Relaxed crystal structures

Li2ThN2 (P-3m1), relaxed in r2SCAN:
{"group": "P-3m1", "cell": {"a": 3.689, "c": 5.513}, "sites": [["Li", "2d", "1/3", "2/3", 0.406], ["Th", "1a", 0, 0, 0], ["N", "2d", "1/3", "2/3", 0.7712]]}

Sr2MgN2 (I4/mmm), relaxed in r2SCAN:
{"group": "I4/mmm", "cell": {"a": 3.836, "c": 13.68}, "sites": [["Sr", "4e", 0, 0, 0.3344], ["Mg", "2a", 0, 0, 0], ["N", "4e", 0, 0, 0.1433]]}
